Relaxed structures from a DFT study of an adlayer of CH3C on Ni-terminated δ-Ni2Si(100) (axes b < a < c)

They can include metastable forms and reference structures, such as a clean host or a free molecule. Learned potentials proposed many of the starting structures, and made any amorphous part.

A slab (C12H18Ni48Si24), relaxed in rev-vdW-DF2 with the first 32 atoms held:
102
Lattice="10.2355 0 0 -0.551 10.2207 0 0 0 25" pbc="T T F"
Ni 0.311 1.679 6
Ni 7.85 4.234 6
Ni 5.154 6.789 6
Ni 2.457 9.344 6
Ni 4.737 0.949 6.646
Ni 2.041 3.504 6.646
Ni 9.58 6.059 6.646
Ni 6.883 8.614 6.646
Si 9.008 0.055 6.872
Si 6.311 2.61 6.872
Si 3.615 5.165 6.872
Si 0.918 7.72 6.872
Si 2.542 1.332 7.232
Si -0.155 3.887 7.232
Si 7.384 6.443 7.232
Si 4.687 8.998 7.232
Ni 8.507 2.226 7.459
Ni 5.81 4.782 7.459
Ni 3.114 7.337 7.459
Ni 0.417 9.892 7.459
Ni 6.777 0.401 8.104
Ni 4.081 2.956 8.104
Ni 1.384 5.511 8.104
Ni 8.923 8.067 8.104
Ni 0.762 2.154 8.508
Ni 8.3 4.709 8.508
Ni 5.604 7.264 8.508
Ni 2.907 9.819 8.508
Ni 9.268 0.329 9.154
Ni 6.571 2.884 9.154
Ni 3.874 5.439 9.154
Ni 1.178 7.994 9.154
Si 4.986 1.228 9.387
Si 2.297 3.764 9.393
Si 9.837 6.329 9.416
Si 7.153 8.9 9.46
Si 8.752 2.479 9.749
Si 6.077 5.067 9.729
Si 3.358 7.605 9.741
Si 0.635 10.132 9.766
Ni 4.914 9.27 9.907
Ni 2.771 1.567 9.99
Ni 0.117 4.156 9.999
Ni 7.644 6.731 9.988
Ni 4.545 3.37 10.489
Ni 7.134 0.826 10.556
Ni 1.794 6.055 10.579
Ni 9.353 8.473 10.575
Ni 0.347 1.692 11.015
Ni 7.953 4.338 10.998
Ni 5.245 6.945 10.971
Ni 2.417 9.293 11.086
Ni 4.583 0.927 11.706
Ni 1.981 3.466 11.718
Si 3.637 5.178 11.741
Ni 9.655 6.107 11.761
Ni 6.942 8.712 11.825
Si 6.301 2.696 12.038
Ni 8.445 2.209 12.097
Ni 5.796 4.833 12.09
Si 4.703 9.008 12.196
Si 2.369 1.166 12.3
Si 10.006 3.769 12.299
Si 7.41 6.346 12.271
Ni 0.254 9.84 12.277
Ni 3.29 7.288 12.403
Si 1.031 7.734 12.377
Si 8.84 0.163 12.738
Ni 4.081 3.146 12.911
Ni 6.611 0.531 12.956
Ni 1.662 5.533 13.032
Ni 9.086 8.106 13.096
C 5.298 1.848 13.464
C 2.448 2.524 13.512
C -0.114 5.11 13.525
C 7.319 7.65 13.53
C 2.017 7.172 13.848
C 9.441 9.732 13.963
H 5.536 7.585 14.731
H 8.392 5.055 14.825
C 9.467 5.323 14.85
C 6.623 7.774 14.838
H 6.274 0.503 14.918
C 5.483 1.318 14.858
H 0.778 2.586 14.866
C 1.873 2.745 14.869
H 4.556 0.855 15.235
H 9.541 6.373 15.188
H 2.063 3.761 15.252
C 2.354 7.469 15.264
H 6.753 8.775 15.287
H 2.67 8.521 15.394
H 0.784 9.795 15.442
C -0.308 9.916 15.359
H 2.303 2.018 15.584
H 5.818 2.104 15.554
H 9.945 4.689 15.619
H 3.178 6.829 15.626
H 7.019 7.034 15.557
H -0.018 0.692 15.751
H 1.484 7.295 15.924
H 9.466 9.17 16.031

A slab (C14H21Ni48Si24), relaxed in rev-vdW-DF2 with the first 32 atoms held:
107
Lattice="10.2355 0 0 -0.551 10.2207 0 0 0 25" pbc="T T F"
Ni 0.311 1.679 6
Ni 7.85 4.234 6
Ni 5.154 6.789 6
Ni 2.457 9.344 6
Ni 4.737 0.949 6.646
Ni 2.041 3.504 6.646
Ni 9.58 6.059 6.646
Ni 6.883 8.614 6.646
Si 9.008 0.055 6.872
Si 6.311 2.61 6.872
Si 3.615 5.165 6.872
Si 0.918 7.72 6.872
Si 2.542 1.332 7.232
Si -0.155 3.887 7.232
Si 7.384 6.443 7.232
Si 4.687 8.998 7.232
Ni 8.507 2.226 7.459
Ni 5.81 4.782 7.459
Ni 3.114 7.337 7.459
Ni 0.417 9.892 7.459
Ni 6.777 0.401 8.104
Ni 4.081 2.956 8.104
Ni 1.384 5.511 8.104
Ni 8.923 8.067 8.104
Ni 0.762 2.154 8.508
Ni 8.3 4.709 8.508
Ni 5.604 7.264 8.508
Ni 2.907 9.819 8.508
Ni 9.268 0.329 9.154
Ni 6.571 2.884 9.154
Ni 3.874 5.439 9.154
Ni 1.178 7.994 9.154
Si 4.993 1.216 9.403
Si 2.287 3.761 9.363
Si 9.831 6.339 9.401
Si 7.149 8.894 9.45
Si 8.737 2.495 9.748
Si 6.063 5.061 9.729
Si 3.359 7.618 9.733
Si 0.657 10.13 9.77
Ni 2.785 1.576 9.991
Ni 0.085 4.154 9.981
Ni 7.649 6.729 9.985
Ni 4.921 9.265 9.984
Ni 7.175 0.8 10.508
Ni 4.616 3.324 10.585
Ni 1.74 6.078 10.566
Ni 9.354 8.511 10.573
Ni 0.3 1.632 11.025
Ni 7.828 4.345 11.029
Ni 5.266 6.911 10.965
Ni 2.466 9.309 11.08
Ni 1.907 3.399 11.616
Si 3.625 5.184 11.558
Ni 4.659 1.019 11.745
Ni 9.639 6.112 11.747
Ni 6.915 8.755 11.807
Ni 8.384 2.245 12.057
Si 2.464 1.228 12.329
Si 9.962 3.774 12.274
Ni 5.738 4.917 12.345
Si 7.408 6.395 12.277
Si 4.682 8.909 12.279
Ni 0.387 9.828 12.322
Si 6.215 2.721 12.396
Ni 3.258 7.216 12.363
Si 1.036 7.686 12.444
Si 8.982 0.228 12.641
Ni 6.746 0.619 12.927
Ni 1.702 5.387 12.987
Ni 9.063 8.148 13.022
Ni 3.869 3.53 13.058
C 5.054 0.063 13.463
C -0.111 5.114 13.488
C 7.301 7.738 13.508
C 2.387 2.585 13.565
C 5.536 3.654 13.847
C 2.025 7.002 13.848
C 9.481 9.736 13.935
H 0.542 2.451 14.696
C 4.424 0.248 14.796
C 1.618 2.668 14.844
H 8.411 5.249 14.788
C 9.504 5.403 14.813
H 5.575 7.623 14.794
C 6.651 7.888 14.839
H 2.819 10.127 14.785
H 4.418 1.31 15.094
H 9.68 6.444 15.138
H 6.726 8.921 15.22
H 1.7 3.654 15.326
C 5.908 3.96 15.257
C 2.424 7.101 15.277
H 6.994 3.863 15.426
C -0.361 9.766 15.369
H 3.207 6.363 15.526
H 2.808 8.099 15.543
H 0.639 9.33 15.534
H 2.01 1.915 15.551
H 9.916 4.732 15.59
H 5.603 4.978 15.556
H 7.123 7.217 15.581
H 4.409 9.887 15.567
H 0.191 0.567 15.782
H 5.408 3.256 15.947
H 1.559 6.894 15.935
H 9.159 9.175 15.97

A slab (C14H21Ni48Si24), relaxed in rev-vdW-DF2 with the first 32 atoms held:
107
Lattice="10.2355 0 0 -0.551 10.2207 0 0 0 25" pbc="T T F"
Ni 0.311 1.679 6
Ni 7.85 4.234 6
Ni 5.154 6.789 6
Ni 2.457 9.344 6
Ni 4.737 0.949 6.646
Ni 2.041 3.504 6.646
Ni 9.58 6.059 6.646
Ni 6.883 8.614 6.646
Si 9.008 0.055 6.872
Si 6.311 2.61 6.872
Si 3.615 5.165 6.872
Si 0.918 7.72 6.872
Si 2.542 1.332 7.232
Si -0.155 3.887 7.232
Si 7.384 6.443 7.232
Si 4.687 8.998 7.232
Ni 8.507 2.226 7.459
Ni 5.81 4.782 7.459
Ni 3.114 7.337 7.459
Ni 0.417 9.892 7.459
Ni 6.777 0.401 8.104
Ni 4.081 2.956 8.104
Ni 1.384 5.511 8.104
Ni 8.923 8.067 8.104
Ni 0.762 2.154 8.508
Ni 8.3 4.709 8.508
Ni 5.604 7.264 8.508
Ni 2.907 9.819 8.508
Ni 9.268 0.329 9.154
Ni 6.571 2.884 9.154
Ni 3.874 5.439 9.154
Ni 1.178 7.994 9.154
Si 4.994 1.214 9.407
Si 2.283 3.757 9.401
Si 9.812 6.325 9.357
Si 7.139 8.897 9.454
Si 8.756 2.476 9.74
Si 6.056 5.073 9.73
Si 3.373 7.619 9.718
Si 0.66 10.178 9.745
Ni 2.808 1.612 10.002
Ni 0.071 4.145 10.007
Ni 7.631 6.72 10.012
Ni 4.932 9.261 9.987
Ni 7.152 0.823 10.512
Ni 1.81 5.957 10.502
Ni 9.323 8.552 10.535
Ni 4.619 3.361 10.566
Ni 0.415 1.715 11.025
Ni 7.817 4.267 11.016
Ni 5.215 6.892 11.026
Ni 2.531 9.391 11.022
Si 3.63 5.224 11.726
Ni 9.514 6.044 11.661
Si 0.961 7.76 11.736
Ni 4.699 1.043 11.765
Ni 1.917 3.598 11.752
Ni 6.925 8.793 11.836
Ni 8.506 2.143 12.047
Si 6.335 2.693 12.218
Si 2.489 1.281 12.311
Si 9.927 3.808 12.341
Si 7.335 6.427 12.306
Si 4.66 8.902 12.274
Ni 0.428 9.86 12.3
Ni 5.774 4.87 12.367
Ni 3.121 7.29 12.423
Si 9.021 0.174 12.85
Ni 6.783 0.626 12.979
Ni 3.984 3.396 13.027
Ni 1.334 5.834 12.991
Ni 9.154 8.099 12.96
C 5.084 0.044 13.47
C 7.373 7.778 13.519
C 2.409 2.617 13.554
C -0.269 5.148 13.581
C 5.675 3.515 13.776
C 2.709 6.368 13.967
C 9.663 9.614 13.959
H 0.597 2.332 14.709
C 4.412 0.157 14.794
C 1.627 2.731 14.817
H 8.172 5.29 14.781
H 2.841 9.948 14.753
C 9.268 5.36 14.883
H 5.695 7.877 14.867
C 6.792 8.006 14.875
H 4.322 1.204 15.124
H 4.488 6.087 15.125
C 6.157 3.565 15.188
H 1.544 3.773 15.164
H 6.996 9.025 15.248
H 7.236 3.353 15.259
C 3.399 6.186 15.253
H 9.504 6.339 15.332
C 0 9.486 15.325
H 0.775 8.699 15.363
H 2.126 2.146 15.612
H 9.574 4.574 15.598
H 7.204 7.286 15.606
H 4.424 9.816 15.562
H 1.005 0.206 15.679
H 5.966 4.543 15.664
H 5.636 2.806 15.798
H 3.022 5.314 15.817
H 3.218 7.09 15.868
H 9.444 9.211 16.047

A slab (C14H21Ni48Si24), relaxed in rev-vdW-DF2 with the first 32 atoms held:
107
Lattice="10.2355 0 0 -0.551 10.2207 0 0 0 25" pbc="T T F"
Ni 0.311 1.679 6
Ni 7.85 4.234 6
Ni 5.154 6.789 6
Ni 2.457 9.344 6
Ni 4.737 0.949 6.646
Ni 2.041 3.504 6.646
Ni 9.58 6.059 6.646
Ni 6.883 8.614 6.646
Si 9.008 0.055 6.872
Si 6.311 2.61 6.872
Si 3.615 5.165 6.872
Si 0.918 7.72 6.872
Si 2.542 1.332 7.232
Si -0.155 3.887 7.232
Si 7.384 6.443 7.232
Si 4.687 8.998 7.232
Ni 8.507 2.226 7.459
Ni 5.81 4.782 7.459
Ni 3.114 7.337 7.459
Ni 0.417 9.892 7.459
Ni 6.777 0.401 8.104
Ni 4.081 2.956 8.104
Ni 1.384 5.511 8.104
Ni 8.923 8.067 8.104
Ni 0.762 2.154 8.508
Ni 8.3 4.709 8.508
Ni 5.604 7.264 8.508
Ni 2.907 9.819 8.508
Ni 9.268 0.329 9.154
Ni 6.571 2.884 9.154
Ni 3.874 5.439 9.154
Ni 1.178 7.994 9.154
Si 4.993 1.216 9.403
Si 2.288 3.761 9.363
Si 9.831 6.339 9.402
Si 7.149 8.894 9.45
Si 8.737 2.494 9.748
Si 6.063 5.061 9.729
Si 3.359 7.618 9.733
Si 0.656 10.129 9.77
Ni 2.785 1.575 9.992
Ni 0.085 4.154 9.981
Ni 7.649 6.729 9.985
Ni 4.921 9.265 9.983
Ni 7.175 0.8 10.508
Ni 4.616 3.323 10.585
Ni 1.74 6.078 10.566
Ni 9.354 8.511 10.573
Ni 0.3 1.631 11.026
Ni 7.829 4.345 11.029
Ni 5.266 6.911 10.965
Ni 2.466 9.309 11.08
Ni 1.908 3.399 11.616
Si 3.626 5.184 11.558
Ni 4.658 1.018 11.745
Ni 9.639 6.112 11.747
Ni 6.915 8.755 11.807
Ni 8.383 2.245 12.057
Si 2.463 1.228 12.329
Si 9.963 3.774 12.274
Ni 5.739 4.916 12.344
Si 7.408 6.395 12.277
Si 4.682 8.909 12.278
Ni 0.387 9.828 12.322
Si 6.215 2.72 12.395
Ni 3.258 7.216 12.363
Si 1.036 7.686 12.446
Si 8.981 0.228 12.641
Ni 6.745 0.618 12.926
Ni 1.702 5.387 12.987
Ni 9.063 8.148 13.022
Ni 3.87 3.529 13.058
C 5.053 0.062 13.462
C -0.111 5.114 13.488
C 7.3 7.737 13.507
C 2.388 2.585 13.565
C 5.537 3.652 13.846
C 2.027 7.001 13.849
C 9.481 9.735 13.935
H 0.543 2.453 14.699
C 4.423 0.246 14.795
C 1.619 2.67 14.845
H 8.412 5.25 14.789
C 9.505 5.403 14.813
H 5.574 7.621 14.791
C 6.649 7.886 14.838
H 2.818 10.124 14.784
H 4.415 1.308 15.094
H 9.681 6.444 15.139
H 6.723 8.92 15.219
H 1.703 3.656 15.327
C 5.912 3.956 15.257
C 2.429 7.096 15.278
H 6.998 3.857 15.423
C -0.361 9.763 15.37
H 3.214 6.358 15.522
H 2.814 8.094 15.545
H 0.633 9.317 15.536
H 2.012 1.916 15.552
H 9.916 4.731 15.59
H 5.608 4.974 15.558
H 7.12 7.215 15.58
H 4.407 9.885 15.566
H 0.2 0.564 15.781
H 5.411 3.252 15.946
H 1.566 6.886 15.938
H 9.152 9.18 15.97

A slab (C14H21Ni48Si24), relaxed in rev-vdW-DF2 with the first 32 atoms held:
107
Lattice="10.2355 0 0 -0.551 10.2207 0 0 0 25" pbc="T T F"
Ni 0.311 1.679 6
Ni 7.85 4.234 6
Ni 5.154 6.789 6
Ni 2.457 9.344 6
Ni 4.737 0.949 6.646
Ni 2.041 3.504 6.646
Ni 9.58 6.059 6.646
Ni 6.883 8.614 6.646
Si 9.008 0.055 6.872
Si 6.311 2.61 6.872
Si 3.615 5.165 6.872
Si 0.918 7.72 6.872
Si 2.542 1.332 7.232
Si -0.155 3.887 7.232
Si 7.384 6.443 7.232
Si 4.687 8.998 7.232
Ni 8.507 2.226 7.459
Ni 5.81 4.782 7.459
Ni 3.114 7.337 7.459
Ni 0.417 9.892 7.459
Ni 6.777 0.401 8.104
Ni 4.081 2.956 8.104
Ni 1.384 5.511 8.104
Ni 8.923 8.067 8.104
Ni 0.762 2.154 8.508
Ni 8.3 4.709 8.508
Ni 5.604 7.264 8.508
Ni 2.907 9.819 8.508
Ni 9.268 0.329 9.154
Ni 6.571 2.884 9.154
Ni 3.874 5.439 9.154
Ni 1.178 7.994 9.154
Si 4.991 1.234 9.433
Si 9.831 6.318 9.373
Si 7.136 8.888 9.402
Si 2.305 3.778 9.462
Si 3.382 7.599 9.726
Si 0.665 10.182 9.733
Si 8.744 2.466 9.771
Si 6.023 5.048 9.752
Ni 2.787 1.629 10.011
Ni 0.064 4.116 10.007
Ni 7.635 6.701 9.978
Ni 4.945 9.284 9.982
Ni 1.818 5.889 10.496
Ni 7.185 0.864 10.553
Ni 4.526 3.388 10.57
Ni 9.29 8.617 10.573
Ni 7.746 4.194 11.041
Ni 5.24 6.869 10.994
Ni 2.544 9.483 10.957
Ni 0.364 1.667 11.071
Ni 9.415 5.949 11.64
Si 0.935 7.732 11.625
Ni 6.931 8.646 11.734
Ni 4.745 1.034 11.77
Ni 1.969 3.661 11.84
Ni 3.092 7.371 12.053
Si 2.527 1.278 12.314
Ni 8.513 2.117 12.269
Si 9.981 3.759 12.337
Ni 5.626 4.846 12.313
Si 7.269 6.341 12.298
Si 4.691 8.887 12.28
Si 6.322 2.716 12.366
Ni 0.55 9.794 12.355
Si 8.558 10.2 12.427
Si 3.388 5.343 12.781
Ni 1.23 5.896 12.911
Ni 6.898 0.456 12.986
Ni 4.144 3.114 13.014
Ni 9.28 7.943 13.019
C 5.149 0.017 13.495
C 2.412 2.638 13.527
C 9.887 5.158 13.509
C 7.457 7.689 13.505
C 7.284 2.085 13.802
C 9.552 9.581 13.851
C 4.573 4.689 13.97
C 4.491 0.18 14.821
H 0.679 2.591 14.807
H 8.182 5.229 14.822
H 5.724 7.799 14.792
C 6.815 7.987 14.819
H 2.87 10.117 14.774
C 1.761 2.825 14.852
C 9.285 5.332 14.865
H 6.953 9.04 15.123
H 4.545 1.221 15.185
C 7.64 2.188 15.24
H 1.856 3.865 15.208
H 9.497 6.321 15.303
C -0.314 9.746 15.281
C 5.029 4.812 15.377
H 0.479 0.569 15.536
H 8.452 1.492 15.507
H 7.963 3.201 15.526
H 0.56 9.125 15.547
H 2.217 2.159 15.608
H 5.998 4.319 15.552
H 9.668 4.561 15.557
H 7.243 7.349 15.615
H 4.42 9.748 15.573
H 5.124 5.868 15.68
H 6.766 1.93 15.867
H 9.086 9.43 15.934
H 4.293 4.344 16.057

A slab (C16H24Ni48Si24), relaxed in rev-vdW-DF2 with the first 32 atoms held:
112
Lattice="10.2355 0 0 -0.551 10.2207 0 0 0 25" pbc="T T F"
Ni 0.311 1.679 6
Ni 7.85 4.234 6
Ni 5.154 6.789 6
Ni 2.457 9.344 6
Ni 4.737 0.949 6.646
Ni 2.041 3.504 6.646
Ni 9.58 6.059 6.646
Ni 6.883 8.614 6.646
Si 9.008 0.055 6.872
Si 6.311 2.61 6.872
Si 3.615 5.165 6.872
Si 0.918 7.72 6.872
Si 2.542 1.332 7.232
Si -0.155 3.887 7.232
Si 7.384 6.443 7.232
Si 4.687 8.998 7.232
Ni 8.507 2.226 7.459
Ni 5.81 4.782 7.459
Ni 3.114 7.337 7.459
Ni 0.417 9.892 7.459
Ni 6.777 0.401 8.104
Ni 4.081 2.956 8.104
Ni 1.384 5.511 8.104
Ni 8.923 8.067 8.104
Ni 0.762 2.154 8.508
Ni 8.3 4.709 8.508
Ni 5.604 7.264 8.508
Ni 2.907 9.819 8.508
Ni 9.268 0.329 9.154
Ni 6.571 2.884 9.154
Ni 3.874 5.439 9.154
Ni 1.178 7.994 9.154
Si 2.287 3.763 9.224
Si 7.127 8.874 9.227
Si 4.978 1.2 9.563
Si 9.818 6.31 9.555
Si 8.751 2.559 9.727
Si 6.128 5.043 9.726
Si 3.359 7.67 9.725
Si 0.737 10.156 9.72
Ni 2.792 1.621 9.973
Ni 0.121 4.152 9.974
Ni 7.632 6.732 9.972
Ni 4.962 9.262 9.982
Ni 7.191 0.912 10.522
Ni 4.568 3.393 10.522
Ni 1.805 6.02 10.514
Ni 9.402 8.512 10.508
Ni 0.426 1.798 11.027
Ni 5.264 6.909 11.028
Ni 2.165 3.637 11.435
Ni 8.302 4.709 11.36
Ni 7.004 8.743 11.439
Ni 2.926 9.838 11.392
Si 9.163 0.221 11.846
Si 3.773 5.332 11.845
Si 6.109 2.396 12.011
Ni 8.501 2.398 12.044
Ni 5.983 4.781 12.04
Si 0.729 7.521 11.971
Ni 3.107 7.513 12.048
Ni 0.59 9.891 12.028
Si 2.461 1.528 12.343
Si 7.3 6.629 12.347
Si 0.042 3.815 12.354
Si 4.889 8.925 12.368
C 7.331 3.684 12.843
C 1.953 8.818 12.841
Ni 7.183 0.43 13.047
Ni 1.786 5.556 13.03
Ni 8.945 8.464 13.018
Ni 4.087 3.37 13.051
Ni 9.652 6.132 13.137
Ni 4.807 1.028 13.2
C 3.376 4.937 13.796
C 8.231 10.01 13.79
C 3.282 1.897 13.945
C 0.364 4.686 13.943
C 8.151 7 13.933
C 5.209 9.785 13.963
C 7.4 3.754 14.358
C 1.934 8.867 14.358
H 8.168 4.47 14.671
H 1.433 7.962 14.747
H 1.37 9.734 14.737
H 7.647 2.771 14.795
H 6.436 4.069 14.794
H 2.943 8.899 14.785
H 9.946 1.204 14.889
H 4.817 6.078 14.895
C 9.31 0.323 15.091
C 3.89 5.506 15.088
C 2.905 1.867 15.396
C 0.342 4.384 15.415
C 7.812 7.018 15.391
C 5.17 9.487 15.437
H 1.832 2.065 15.551
H 3.173 6.189 15.576
H 7.085 7.815 15.607
H 9.374 9.809 15.64
H 9.964 3.503 15.667
H 7.365 6.071 15.739
H 4.923 8.435 15.662
H 8.499 0.661 15.762
H 3.112 0.881 15.846
H 1.359 4.203 15.795
H 4.152 4.709 15.808
H 6.131 9.72 15.923
H 4.421 10.116 15.948
H 3.474 2.606 15.986
H -0.055 5.239 15.988
H 8.702 7.218 16.014

A slab (C16H24Ni48Si24), relaxed in rev-vdW-DF2 with the first 32 atoms held:
112
Lattice="10.2355 0 0 -0.551 10.2207 0 0 0 25" pbc="T T F"
Ni 0.311 1.679 6
Ni 7.85 4.234 6
Ni 5.154 6.789 6
Ni 2.457 9.344 6
Ni 4.737 0.949 6.646
Ni 2.041 3.504 6.646
Ni 9.58 6.059 6.646
Ni 6.883 8.614 6.646
Si 9.008 0.055 6.872
Si 6.311 2.61 6.872
Si 3.615 5.165 6.872
Si 0.918 7.72 6.872
Si 2.542 1.332 7.232
Si -0.155 3.887 7.232
Si 7.384 6.443 7.232
Si 4.687 8.998 7.232
Ni 8.507 2.226 7.459
Ni 5.81 4.782 7.459
Ni 3.114 7.337 7.459
Ni 0.417 9.892 7.459
Ni 6.777 0.401 8.104
Ni 4.081 2.956 8.104
Ni 1.384 5.511 8.104
Ni 8.923 8.067 8.104
Ni 0.762 2.154 8.508
Ni 8.3 4.709 8.508
Ni 5.604 7.264 8.508
Ni 2.907 9.819 8.508
Ni 9.268 0.329 9.154
Ni 6.571 2.884 9.154
Ni 3.874 5.439 9.154
Ni 1.178 7.994 9.154
Si 2.287 3.762 9.224
Si 7.129 8.873 9.224
Si 4.975 1.202 9.559
Si 9.817 6.312 9.56
Si 8.751 2.559 9.724
Si 6.13 5.044 9.726
Si 3.358 7.669 9.724
Si 0.736 10.154 9.726
Ni 2.79 1.621 9.98
Ni 0.12 4.152 9.97
Ni 7.633 6.732 9.98
Ni 4.963 9.262 9.97
Ni 7.19 0.907 10.516
Ni 4.569 3.401 10.516
Ni 1.797 6.017 10.516
Ni 9.411 8.511 10.516
Ni 0.423 1.798 11.028
Ni 5.266 6.908 11.028
Ni 2.163 3.635 11.435
Ni 8.309 4.72 11.377
Ni 7.005 8.745 11.435
Ni 2.916 9.83 11.376
Si 9.164 0.221 11.845
Si 3.77 5.331 11.846
Si 6.115 2.401 11.997
Ni 8.496 2.396 12.033
Ni 5.986 4.784 12.049
Si 0.721 7.511 11.997
Ni 3.103 7.506 12.033
Ni 0.592 9.894 12.049
Si 0.039 3.821 12.34
Si 4.881 8.932 12.34
Si 2.453 1.529 12.363
Si 7.296 6.639 12.363
C 7.345 3.694 12.842
C 1.951 8.804 12.841
Ni 7.173 0.43 13.042
Ni 4.1 3.365 13.028
Ni 1.78 5.541 13.042
Ni 8.942 8.476 13.029
Ni 4.802 1.029 13.178
Ni 9.644 6.139 13.179
C 3.378 4.918 13.79
C 8.221 10.03 13.79
C 0.35 4.668 13.944
C 5.192 9.779 13.944
C 3.296 1.914 13.952
C 8.138 7.025 13.952
C 7.431 3.704 14.358
C 2.038 8.815 14.357
H 8.183 2.992 14.735
H 7.693 4.698 14.734
H 2.783 8.097 14.736
H 2.31 9.807 14.731
H 6.459 3.413 14.794
H 1.063 8.535 14.795
H 10.088 1.095 14.87
H 4.688 6.209 14.873
C 9.299 0.352 15.088
C 3.905 5.459 15.089
C 2.983 1.924 15.421
C 0.315 4.306 15.4
C 7.826 7.035 15.422
C 5.158 9.415 15.4
H 0.478 3.229 15.568
H 5.321 8.338 15.568
H 8.523 0.862 15.686
H 2.162 1.241 15.7
H 4.372 4.676 15.712
H 3.126 5.962 15.691
H 7.005 6.353 15.701
H 9.209 9.788 15.714
H 2.694 2.933 15.754
H 9.574 4.552 15.849
H 7.537 8.044 15.754
H 4.181 9.661 15.85
H 3.87 1.643 16.017
H 1.075 4.859 15.977
H 8.713 6.754 16.017
H 5.918 9.968 15.977

A slab (C16H24Ni48Si24), relaxed in rev-vdW-DF2 with the first 32 atoms held:
112
Lattice="10.2355 0 0 -0.551 10.2207 0 0 0 25" pbc="T T F"
Ni 0.311 1.679 6
Ni 7.85 4.234 6
Ni 5.154 6.789 6
Ni 2.457 9.344 6
Ni 4.737 0.949 6.646
Ni 2.041 3.504 6.646
Ni 9.58 6.059 6.646
Ni 6.883 8.614 6.646
Si 9.008 0.055 6.872
Si 6.311 2.61 6.872
Si 3.615 5.165 6.872
Si 0.918 7.72 6.872
Si 2.542 1.332 7.232
Si -0.155 3.887 7.232
Si 7.384 6.443 7.232
Si 4.687 8.998 7.232
Ni 8.507 2.226 7.459
Ni 5.81 4.782 7.459
Ni 3.114 7.337 7.459
Ni 0.417 9.892 7.459
Ni 6.777 0.401 8.104
Ni 4.081 2.956 8.104
Ni 1.384 5.511 8.104
Ni 8.923 8.067 8.104
Ni 0.762 2.154 8.508
Ni 8.3 4.709 8.508
Ni 5.604 7.264 8.508
Ni 2.907 9.819 8.508
Ni 9.268 0.329 9.154
Ni 6.571 2.884 9.154
Ni 3.874 5.439 9.154
Ni 1.178 7.994 9.154
Si 2.286 3.763 9.223
Si 7.129 8.872 9.226
Si 4.975 1.2 9.554
Si 9.818 6.313 9.563
Si 8.753 2.56 9.72
Si 6.13 5.044 9.725
Si 3.357 7.668 9.727
Si 0.736 10.153 9.727
Ni 2.791 1.622 9.973
Ni 0.12 4.153 9.973
Ni 7.633 6.731 9.982
Ni 4.962 9.261 9.972
Ni 7.196 0.904 10.507
Ni 4.565 3.404 10.514
Ni 1.794 6.022 10.523
Ni 9.41 8.507 10.522
Ni 0.423 1.799 11.027
Ni 5.267 6.906 11.029
Ni 2.166 3.635 11.434
Ni 8.317 4.728 11.391
Ni 7.005 8.742 11.438
Ni 2.905 9.82 11.359
Si 9.165 0.219 11.847
Si 3.771 5.331 11.845
Si 6.121 2.409 11.97
Ni 8.495 2.399 12.028
Ni 5.985 4.783 12.048
Si 0.715 7.507 12.013
Ni 3.103 7.508 12.042
Ni 0.588 9.895 12.045
Si 0.044 3.817 12.343
Si 4.878 8.923 12.347
Si 2.457 1.525 12.351
Si 7.299 6.639 12.367
C 7.35 3.701 12.841
C 1.936 8.796 12.845
Ni 7.171 0.446 13.017
Ni 4.102 3.36 13.03
Ni 1.794 5.538 13.05
Ni 8.928 8.473 13.047
Ni 4.805 1.024 13.137
Ni 9.653 6.133 13.199
C 3.395 4.913 13.796
C 8.203 10.036 13.789
C 3.309 1.893 13.941
C 0.366 4.657 13.946
C 5.203 9.792 13.933
C 8.139 7.006 13.962
C 7.4 3.684 14.358
C 2.003 8.87 14.36
H 6.518 3.144 14.746
H 8.29 3.161 14.738
H 2.69 9.664 14.673
H 7.383 4.694 14.784
H 2.353 7.919 14.797
H 1.012 9.081 14.796
H 10.067 1.092 14.887
H 4.511 6.381 14.879
C 9.256 0.37 15.092
C 3.933 5.462 15.087
C 3 1.857 15.411
C 0.351 4.285 15.398
C 7.835 6.954 15.435
C 5.233 9.457 15.392
H 0.593 3.221 15.557
H 4.607 4.758 15.607
H 6.123 8.855 15.627
H 8.474 0.903 15.659
H 2.162 1.183 15.66
H 6.788 6.685 15.654
H 4.353 8.879 15.719
H 9.132 9.807 15.746
H 2.744 2.861 15.783
H 9.592 4.451 15.847
H 3.124 5.743 15.785
H 8.477 6.215 15.946
H 8.048 7.918 15.927
H 5.841 0.146 16.017
H 3.877 1.525 15.993
H 1.064 4.887 15.986
